Relaxed structures: Fm-3m Mg2Si(111) on R-3m GeSb2Te4(0001)

7 cells of Mg2Si(111) on 7 of GeSb2Te4(0001), with [1-32] along [41-50]; the film is strained by −4.7% and −4.7% in the plane and +2.5% along its normal. The learned potential PET-MAD placed the film on the substrate, for up to three pairs of terminations. DFT then relaxed up to 6 Å on each side of the interface, with the rest of the substrate held and the rest of the film rigid, and the same atoms of each slab alone.

The interface (14 Ge, 98 Mg, 28 Sb, 49 Si and 56 Te atoms), relaxed in r2SCAN+rVV10:
245
Lattice="-2.1299 11.0674 0 -8.5197 -7.3783 0 0 0 64.8" pbc="T T F"
Te -8.518 -4.918 6.69
Te -6.388 -1.229 6.69
Te -2.128 -1.229 6.69
Te -8.518 2.46 6.69
Te -4.258 2.46 6.69
Te -6.388 6.149 6.69
Te -2.128 6.149 6.69
Sb -8.514 -2.457 8.389
Sb -4.254 -2.457 8.389
Sb -6.384 1.232 8.389
Sb -2.124 1.232 8.389
Sb -8.514 4.921 8.389
Sb -4.254 4.921 8.389
Sb -2.124 8.61 8.389
Te -8.518 -7.376 10.399
Te -6.388 -3.687 10.399
Te -8.518 0.002 10.399
Te -4.258 0.002 10.399
Te -6.388 3.691 10.399
Te -2.129 3.692 10.399
Te -4.259 7.381 10.399
Ge -8.52 -4.919 12.056
Ge -6.39 -1.23 12.056
Ge -2.13 -1.23 12.056
Ge -8.52 2.459 12.056
Ge -4.26 2.459 12.056
Ge -6.39 6.148 12.056
Ge -2.13 6.149 12.056
Te -8.52 -2.459 13.745
Te -4.26 -2.459 13.745
Te -6.39 1.23 13.745
Te -2.13 1.23 13.745
Te -8.52 4.919 13.745
Te -4.26 4.919 13.745
Te -2.13 8.608 13.745
Sb -6.39 -3.689 15.754
Sb -8.52 0 15.754
Sb -4.26 0 15.754
Sb 0 0 15.754
Sb -6.39 3.689 15.754
Sb -2.13 3.689 15.754
Sb -4.26 7.378 15.754
Te -8.52 -4.919 17.453
Te -6.39 -1.23 17.453
Te -2.13 -1.23 17.453
Te -8.52 2.459 17.453
Te -4.26 2.459 17.453
Te -6.39 6.148 17.453
Te -2.13 6.149 17.453
Te -8.52 -2.459 20.409
Te -4.26 -2.459 20.409
Te -6.39 1.23 20.409
Te -2.13 1.23 20.409
Te -8.52 4.919 20.409
Te -4.26 4.919 20.409
Te -2.13 8.608 20.409
Sb -6.39 -3.689 22.109
Sb -8.52 0 22.109
Sb -4.26 0 22.109
Sb 0 0 22.109
Sb -6.39 3.689 22.109
Sb -2.13 3.689 22.109
Sb -4.26 7.378 22.109
Te -8.52 -4.919 24.117
Te -6.39 -1.23 24.117
Te -2.13 -1.23 24.117
Te -8.52 2.459 24.117
Te -4.26 2.459 24.117
Te -6.39 6.148 24.117
Te -2.13 6.149 24.117
Ge -8.52 -2.459 25.806
Ge -4.26 -2.459 25.806
Ge -6.39 1.23 25.806
Ge -2.13 1.23 25.806
Ge -8.52 4.919 25.806
Ge -4.26 4.919 25.806
Ge -2.13 8.608 25.806
Te -6.406 -3.686 27.496
Te -8.502 0.004 27.492
Te -4.259 -0.018 27.495
Te -6.389 3.658 27.485
Te -2.117 3.7 27.484
Te -4.278 7.392 27.478
Te -0.004 0.014 27.569
Sb -8.599 -4.924 29.402
Sb -2.061 -1.236 29.42
Sb -8.523 2.554 29.429
Sb -6.434 6.191 29.448
Sb -2.09 6.16 29.449
Sb -6.392 -1.213 29.474
Sb -4.284 2.401 29.457
Te -4.252 4.911 31.07
Te -4.289 -2.538 31.208
Te -8.556 -2.371 31.245
Te -2.097 1.219 31.219
Te -8.509 4.908 31.204
Te -2.106 8.625 31.2
Te -6.258 1.197 31.269
Mg -5.303 -3.444 33.847
Mg -8.685 -0.812 33.826
Mg -4.704 0.792 33.811
Mg -0.769 2.346 33.809
Mg -8.058 3.438 33.821
Mg -3.477 9.206 33.833
Mg -4.099 4.999 33.919
Si -7.752 -3.112 34.827
Si -3.792 -1.484 34.83
Si -7.18 1.13 34.823
Si -3.2 2.704 34.846
Si -10.502 3.764 34.828
Si -6.548 5.349 34.856
Si -2.584 6.922 34.858
Mg -6.859 -5.384 35.791
Mg -6.249 -1.156 35.758
Mg -2.287 0.43 35.791
Mg -9.604 1.482 35.79
Mg -5.652 3.049 35.778
Mg -1.672 4.629 35.784
Mg -5.032 7.29 35.785
Mg -7.749 -3.095 37.6
Mg -3.801 -1.494 37.599
Mg -7.164 1.125 37.599
Mg -3.199 2.711 37.602
Mg -10.5 3.764 37.606
Mg -6.54 5.346 37.603
Mg -2.586 6.92 37.605
Si -6.848 -5.377 38.606
Si -6.24 -1.156 38.59
Si -2.283 0.428 38.607
Si -9.592 1.479 38.606
Si -5.635 3.056 38.597
Si -1.671 4.638 38.599
Si -5.024 7.28 38.599
Mg -5.331 -3.443 39.545
Mg -8.678 -0.808 39.545
Mg -4.722 0.773 39.545
Mg -0.767 2.354 39.545
Mg -8.069 3.408 39.545
Mg -4.114 4.989 39.545
Mg -3.505 9.206 39.545
Mg -6.852 -5.375 41.371
Mg -6.244 -1.159 41.371
Mg -2.288 0.422 41.371
Mg -9.591 1.476 41.371
Mg -5.635 3.057 41.371
Mg -1.68 4.638 41.371
Mg -5.027 7.274 41.371
Si -5.331 -3.442 42.329
Si -8.678 -0.807 42.329
Si -4.722 0.774 42.329
Si -0.767 2.355 42.329
Si -8.069 3.409 42.329
Si -4.114 4.99 42.329
Si -3.505 9.206 42.329
Mg -7.765 -3.092 43.288
Mg -3.809 -1.511 43.288
Mg -7.157 1.124 43.288
Mg -3.201 2.706 43.288
Mg -10.504 3.76 43.288
Mg -6.548 5.341 43.288
Mg -2.592 6.922 43.288
Mg -5.331 -3.442 45.113
Mg -8.678 -0.807 45.113
Mg -4.722 0.774 45.113
Mg -0.767 2.355 45.113
Mg -8.069 3.409 45.113
Mg -4.114 4.99 45.113
Mg -3.505 9.206 45.113
Si -7.765 -3.091 46.071
Si -3.809 -1.51 46.071
Si -7.156 1.125 46.071
Si -3.201 2.706 46.071
Si -10.503 3.76 46.071
Si -6.548 5.342 46.071
Si -2.592 6.923 46.071
Mg -6.852 -5.375 47.03
Mg -6.244 -1.159 47.03
Mg -2.288 0.422 47.03
Mg -9.591 1.476 47.03
Mg -5.635 3.057 47.03
Mg -1.68 4.638 47.03
Mg -5.027 7.273 47.03
Mg -7.765 -3.091 48.855
Mg -3.809 -1.51 48.855
Mg -7.157 1.125 48.855
Mg -3.201 2.706 48.855
Mg -10.504 3.76 48.855
Mg -6.548 5.341 48.855
Mg -2.592 6.922 48.855
Si -6.852 -5.374 49.813
Si -6.243 -1.158 49.813
Si -2.288 0.423 49.813
Si -9.591 1.477 49.813
Si -5.635 3.058 49.813
Si -1.679 4.639 49.813
Si -5.026 7.274 49.813
Mg -5.331 -3.443 50.772
Mg -8.678 -0.808 50.772
Mg -4.722 0.773 50.772
Mg -0.767 2.354 50.772
Mg -8.069 3.408 50.772
Mg -4.114 4.989 50.772
Mg -3.505 9.206 50.772
Mg -6.852 -5.375 52.597
Mg -6.244 -1.159 52.597
Mg -2.288 0.422 52.597
Mg -9.591 1.476 52.597
Mg -5.635 3.057 52.597
Mg -1.68 4.638 52.597
Mg -5.027 7.274 52.597
Si -5.331 -3.442 53.54
Si -8.678 -0.807 53.54
Si -4.722 0.774 53.54
Si -0.767 2.355 53.54
Si -8.069 3.409 53.54
Si -4.114 4.99 53.54
Si -3.505 9.206 53.54
Mg -7.764 -3.091 54.509
Mg -3.808 -1.51 54.509
Mg -7.155 1.125 54.509
Mg -3.2 2.706 54.509
Mg -10.502 3.76 54.509
Mg -6.547 5.342 54.509
Mg -2.591 6.923 54.509
Mg -5.329 -3.442 56.293
Mg -8.676 -0.807 56.293
Mg -4.72 0.774 56.293
Mg -0.765 2.355 56.293
Mg -8.067 3.409 56.293
Mg -4.112 4.99 56.293
Mg -3.503 9.206 56.293
Si -7.763 -3.09 57.307
Si -3.807 -1.509 57.307
Si -7.154 1.126 57.307
Si -3.199 2.707 57.307
Si -10.501 3.761 57.307
Si -6.545 5.342 57.307
Si -2.59 6.923 57.307
Mg -6.851 -5.374 58.136
Mg -6.243 -1.158 58.136
Mg -2.287 0.423 58.136
Mg -9.59 1.477 58.136
Mg -5.634 3.058 58.136
Mg -1.679 4.639 58.136
Mg -5.026 7.274 58.136

The strained slab of Fm-3m Mg2Si(111) alone (98 Mg and 49 Si atoms), relaxed in r2SCAN+rVV10:
147
Lattice="-2.1299 11.0674 0 -8.5197 -7.3783 0 0 0 38.4" pbc="T T F"
Mg -5.324 -3.437 7.165
Mg -8.671 -0.802 7.165
Mg -4.715 0.779 7.165
Mg -0.76 2.36 7.165
Mg -8.062 3.414 7.165
Mg -4.106 4.996 7.165
Mg -3.498 9.211 7.165
Si -7.758 -3.086 7.958
Si -3.802 -1.505 7.958
Si -7.15 1.131 7.958
Si -3.193 2.712 7.958
Si -10.496 3.765 7.958
Si -6.541 5.347 7.958
Si -2.585 6.928 7.958
Mg -6.845 -5.369 8.957
Mg -6.236 -1.153 8.957
Mg -2.28 0.428 8.957
Mg -9.583 1.482 8.957
Mg -5.627 3.063 8.958
Mg -1.672 4.644 8.957
Mg -5.019 7.279 8.958
Mg -7.758 -3.085 10.764
Mg -3.802 -1.504 10.764
Mg -7.149 1.131 10.764
Mg -3.194 2.712 10.764
Mg -10.496 3.766 10.764
Mg -6.541 5.347 10.764
Mg -2.585 6.928 10.764
Si -6.845 -5.369 11.727
Si -6.237 -1.153 11.727
Si -2.281 0.429 11.727
Si -9.583 1.483 11.727
Si -5.628 3.064 11.727
Si -1.672 4.645 11.727
Si -5.019 7.28 11.727
Mg -5.324 -3.436 12.677
Mg -8.671 -0.801 12.677
Mg -4.715 0.78 12.677
Mg -0.76 2.361 12.677
Mg -8.062 3.415 12.677
Mg -4.107 4.996 12.677
Mg -3.498 9.212 12.677
Mg -6.845 -5.368 14.502
Mg -6.237 -1.152 14.502
Mg -2.281 0.429 14.502
Mg -9.584 1.483 14.502
Mg -5.628 3.064 14.502
Mg -1.673 4.645 14.502
Mg -5.02 7.28 14.502
Si -5.324 -3.435 15.46
Si -8.671 -0.8 15.46
Si -4.715 0.781 15.46
Si -0.76 2.362 15.46
Si -8.062 3.416 15.46
Si -4.107 4.997 15.46
Si -3.498 9.213 15.46
Mg -7.758 -3.085 16.419
Mg -3.802 -1.504 16.419
Mg -7.149 1.131 16.419
Mg -3.194 2.712 16.419
Mg -10.497 3.766 16.419
Mg -6.541 5.347 16.419
Mg -2.585 6.928 16.419
Mg -5.324 -3.436 18.244
Mg -8.671 -0.801 18.244
Mg -4.715 0.78 18.244
Mg -0.76 2.361 18.244
Mg -8.062 3.415 18.244
Mg -4.107 4.997 18.244
Mg -3.498 9.213 18.244
Si -7.758 -3.084 19.202
Si -3.802 -1.503 19.202
Si -7.149 1.132 19.202
Si -3.194 2.713 19.202
Si -10.496 3.767 19.202
Si -6.541 5.348 19.202
Si -2.585 6.929 19.202
Mg -6.845 -5.369 20.161
Mg -6.237 -1.153 20.161
Mg -2.281 0.429 20.161
Mg -9.584 1.483 20.161
Mg -5.628 3.064 20.161
Mg -1.673 4.645 20.161
Mg -5.02 7.28 20.161
Mg -7.758 -3.084 21.987
Mg -3.803 -1.503 21.987
Mg -7.149 1.132 21.987
Mg -3.194 2.713 21.987
Mg -10.497 3.767 21.987
Mg -6.541 5.348 21.987
Mg -2.585 6.929 21.987
Si -6.845 -5.368 22.944
Si -6.237 -1.152 22.944
Si -2.281 0.429 22.944
Si -9.584 1.483 22.944
Si -5.628 3.065 22.944
Si -1.672 4.646 22.944
Si -5.019 7.281 22.944
Mg -5.324 -3.436 23.903
Mg -8.671 -0.801 23.903
Mg -4.715 0.78 23.903
Mg -0.76 2.361 23.903
Mg -8.062 3.415 23.903
Mg -4.107 4.996 23.903
Mg -3.498 9.212 23.903
Mg -6.845 -5.368 25.729
Mg -6.237 -1.152 25.729
Mg -2.281 0.429 25.729
Mg -9.584 1.483 25.729
Mg -5.628 3.064 25.729
Mg -1.673 4.645 25.729
Mg -5.02 7.28 25.729
Si -5.324 -3.435 26.671
Si -8.671 -0.8 26.671
Si -4.715 0.781 26.671
Si -0.76 2.362 26.671
Si -8.062 3.416 26.671
Si -4.107 4.997 26.671
Si -3.498 9.213 26.671
Mg -7.757 -3.084 27.64
Mg -3.801 -1.503 27.64
Mg -7.148 1.132 27.64
Mg -3.193 2.713 27.64
Mg -10.495 3.767 27.64
Mg -6.54 5.348 27.64
Mg -2.584 6.929 27.64
Mg -5.322 -3.435 29.425
Mg -8.669 -0.8 29.425
Mg -4.713 0.781 29.425
Mg -0.758 2.362 29.425
Mg -8.06 3.416 29.425
Mg -4.105 4.997 29.425
Mg -3.496 9.213 29.425
Si -7.756 -3.083 30.438
Si -3.8 -1.502 30.438
Si -7.147 1.133 30.438
Si -3.192 2.714 30.438
Si -10.494 3.768 30.438
Si -6.538 5.349 30.438
Si -2.583 6.93 30.438
Mg -6.844 -5.367 31.267
Mg -6.236 -1.151 31.267
Mg -2.28 0.43 31.267
Mg -9.583 1.484 31.267
Mg -5.627 3.065 31.267
Mg -1.672 4.646 31.267
Mg -5.019 7.281 31.267
